Relaxed point defects in Sr3W2O9 (C2/c)

Each is one defect in a periodic cell, named by the atoms that it adds and removes. Nearby atoms may have rearranged, and its site needn't be the most stable one. Unless it was free, the lattice is the bulk crystal's, which may come from another functional.

One O vacancy (O53Sr18W12, charge +2), loosely relaxed in r2SCAN:
83
Lattice="9.6663 0 0.0323 4.8331 8.3768 0.0162 -3.1776 0 13.4064" pbc="T T T"
Sr 5.772 1.438 0.728
Sr 10.48 4.278 0.808
Sr 5.54 6.923 0.809
O 0.805 1.174 1.118
O 8.193 2.869 1.229
O 5.69 4.055 1.247
O 3.335 5.665 1.173
O 7.912 5.687 1.243
O 7.909 0.05 1.318
O 2.972 2.884 1.326
O 10.517 6.835 1.262
O 3.76 0.343 1.692
W 2.314 1.376 2.057
W 7.298 4.224 2.072
W 12.097 6.956 2.147
O 6.334 2.202 3.096
O 6.508 7.917 3.081
O 11.32 5.137 3.191
O 4.094 6.844 3.345
Sr 8.909 1.36 3.377
O 8.922 4.089 3.374
Sr 4.07 4.266 3.362
Sr 8.909 6.895 3.375
O 1.818 2.189 3.637
O 6.506 5.116 3.583
O 11.331 7.924 3.68
W 5.717 6.958 4.61
W 5.842 1.388 4.67
W 10.511 4.233 4.692
O 4.39 0.357 5.008
O 0.23 0.052 5.394
O 5.172 2.89 5.392
O 9.621 2.88 5.544
O 2.455 4.052 5.48
O 9.896 5.696 5.519
O 7.296 6.837 5.502
O 7.34 1.187 5.62
O 4.806 5.675 5.556
Sr 2.6 6.93 5.923
Sr 2.37 1.44 5.996
Sr 7.325 4.278 5.964
Sr 4.12 4.2 7.606
Sr -0.747 1.449 7.657
Sr 8.894 7.01 7.685
O 4.133 1.631 7.871
O 6.675 2.686 7.923
O 1.861 5.469 7.906
O 4.124 7.251 7.937
O 6.667 8.283 7.943
O 11.108 8.324 7.9
O 1.479 2.74 7.962
O 8.964 4.437 7.957
O 6.322 5.548 7.958
W 5.692 1.418 8.796
W 0.88 4.232 8.812
W 5.694 7.017 8.827
O 5.034 2.939 10.033
O 0.224 0.142 10.079
O 4.739 0.148 10.059
O 7.316 1.239 10.082
Sr 2.479 1.439 10.07
O -0.077 2.941 10.106
O 2.475 4.075 10.075
Sr 7.31 4.208 10.083
O 4.738 5.744 10.091
O 9.884 5.746 10.072
O 7.316 6.851 10.084
Sr 2.478 7.012 10.071
W -0.737 1.419 11.338
W 4.084 4.232 11.325
W 8.928 7.009 11.342
O 3.487 2.745 12.186
O 7.946 2.686 12.243
O 5.664 4.44 12.212
O 3.106 5.476 12.227
O 8.31 5.545 12.221
O 10.503 7.246 12.227
O 7.962 8.286 12.217
O 0.824 1.63 12.261
O 3.523 8.325 12.275
Sr 5.704 1.436 12.483
Sr 0.848 4.196 12.524
Sr 5.733 7.012 12.491

One O vacancy (O53Sr18W12), loosely relaxed in r2SCAN:
83
Lattice="9.6663 0 0.0323 4.8331 8.3768 0.0162 -3.1776 0 13.4064" pbc="T T T"
Sr 5.623 1.369 0.839
Sr 5.601 7.044 0.824
Sr 10.472 4.131 0.909
O 3.354 0.034 1.232
O 0.866 1.182 1.22
O 3.068 2.837 1.225
O 8.236 2.817 1.164
O 5.656 3.946 1.226
O 10.486 6.68 1.238
O 7.804 0.019 1.282
O 3.466 5.688 1.262
O 7.771 5.663 1.323
W 2.463 1.382 2.111
W 7.253 4.096 2.062
W 12.039 6.903 2.147
O 6.543 2.168 3.09
O 9.145 4.13 3.177
Sr 8.914 1.389 3.272
O 11.519 5.277 3.33
O 4.043 1.379 3.365
Sr 4.091 4.146 3.405
Sr 8.816 6.926 3.43
O 4.099 7.124 3.403
O 6.507 8.196 3.406
O 1.616 2.477 3.481
O 11.182 7.901 3.578
O 6.624 4.71 3.657
W 5.726 1.327 4.609
W 10.493 4.106 4.614
W 5.584 7.038 4.648
O 5.137 2.833 5.421
O 4.719 0.071 5.529
O 7.304 1.127 5.501
O 9.545 2.812 5.517
O 2.409 3.941 5.512
O 9.79 5.553 5.458
O 7.177 6.808 5.529
O 4.634 5.774 5.578
Sr 2.499 1.391 5.811
Sr 12.01 6.924 5.872
Sr 7.281 4.243 5.986
Sr 4.029 4.224 7.544
Sr -0.814 1.438 7.597
Sr 8.835 7.013 7.582
O 6.573 8.311 7.846
O 4.057 1.64 7.922
O 6.619 2.7 7.896
O 1.782 5.494 7.866
O 4.046 7.247 7.936
O 1.408 2.76 7.985
O 8.894 4.434 7.972
O 6.229 5.559 8.007
O 11.053 8.334 8.015
W 5.635 1.459 8.818
W 0.822 4.258 8.811
W 5.631 7.071 8.813
O 0.146 0.371 9.924
O 4.96 3.178 9.928
O 9.807 5.965 9.951
O 7.326 7.019 10.026
O 7.31 1.412 10.052
Sr 2.436 1.467 10.079
O 2.451 4.221 10.06
Sr 7.267 4.259 10.085
Sr 2.438 7.051 10.077
O -0.07 3.173 10.225
O 4.772 5.98 10.242
O 4.771 0.414 10.25
W -0.776 1.465 11.318
W 4.064 4.258 11.33
W 8.884 7.036 11.343
O 0.803 1.643 12.212
O 3.457 2.764 12.156
O 5.637 4.434 12.238
O 8.298 5.543 12.178
O 10.466 7.23 12.24
O 3.459 8.343 12.165
O 7.904 2.701 12.268
O 3.09 5.507 12.262
O 7.892 8.274 12.26
Sr 5.666 1.416 12.571
Sr 0.847 4.217 12.579
Sr 5.653 6.984 12.61

One O vacancy (O53Sr18W12, charge +1, atomic moments summing to 0.8 μB), loosely relaxed in r2SCAN:
83
Lattice="9.6663 0 0.0323 4.8331 8.3768 0.0162 -3.1776 0 13.4064" pbc="T T T"
Sr 10.551 4.207 0.839
Sr 5.661 6.917 0.784
Sr 5.626 1.336 0.876
O 7.893 0.04 1.202
O 3.101 2.752 1.19
O 8.286 2.885 1.213
O 5.707 3.934 1.159
O 7.952 5.591 1.235
O 10.512 6.764 1.218
O 0.836 1.064 1.27
O 3.361 5.662 1.25
O 3.316 0.014 1.379
W 7.289 4.123 2.062
W 12.094 6.982 2.133
W 2.408 1.389 2.153
O 1.334 2.89 3.14
O 6.064 5.684 3.073
O 6.159 0.025 3.235
Sr 8.863 1.376 3.31
O 6.46 2.689 3.302
Sr 4.007 4.145 3.32
O 11.266 5.547 3.419
Sr 8.93 6.921 3.405
O 3.806 1.575 3.54
O 3.81 7.173 3.5
O 8.591 4.298 3.551
O 1.508 0.124 3.687
W 5.711 6.814 4.53
W 5.691 1.362 4.632
W 10.493 4.114 4.644
O 2.423 3.949 5.443
O 4.768 0.06 5.53
O 7.293 1.144 5.465
O 9.666 2.713 5.511
O 5.071 2.838 5.521
O 7.245 6.715 5.496
O 9.79 5.513 5.585
O 4.674 5.745 5.571
Sr 2.532 1.406 5.869
Sr 7.369 4.107 5.938
Sr 12.055 6.919 5.885
Sr 4.119 4.168 7.58
Sr 8.85 6.937 7.591
Sr -0.751 1.458 7.749
O 6.578 8.268 7.776
O 4.091 1.557 7.941
O 6.652 2.639 7.902
O 1.862 5.427 7.866
O 4.092 7.229 7.884
O 1.501 2.717 7.982
O 8.951 4.322 7.967
O 6.303 5.526 7.951
O 11.088 8.262 8
W 5.675 1.38 8.816
W 0.893 4.212 8.81
W 5.67 7.023 8.775
O 0.197 0.264 9.943
O 4.992 3.096 9.926
O 9.846 5.874 9.937
O 7.355 1.328 10.05
O 7.365 6.976 9.983
Sr 2.485 1.41 10.093
O 2.444 4.134 10.107
Sr 7.311 4.208 10.057
O 4.791 5.858 10.142
Sr 2.487 6.996 10.077
O 4.825 0.326 10.249
O -0.047 3.038 10.187
W -0.735 1.415 11.329
W 4.131 4.197 11.325
W 8.924 6.986 11.326
O 8.32 5.49 12.148
O 0.847 1.561 12.231
O 3.532 2.712 12.177
O 5.704 4.403 12.207
O 3.16 5.47 12.222
O 10.503 7.137 12.23
O 7.938 8.223 12.24
O 3.493 8.291 12.178
O 7.946 2.646 12.275
Sr 0.915 4.163 12.514
Sr 5.719 1.342 12.581
Sr 5.695 6.971 12.595
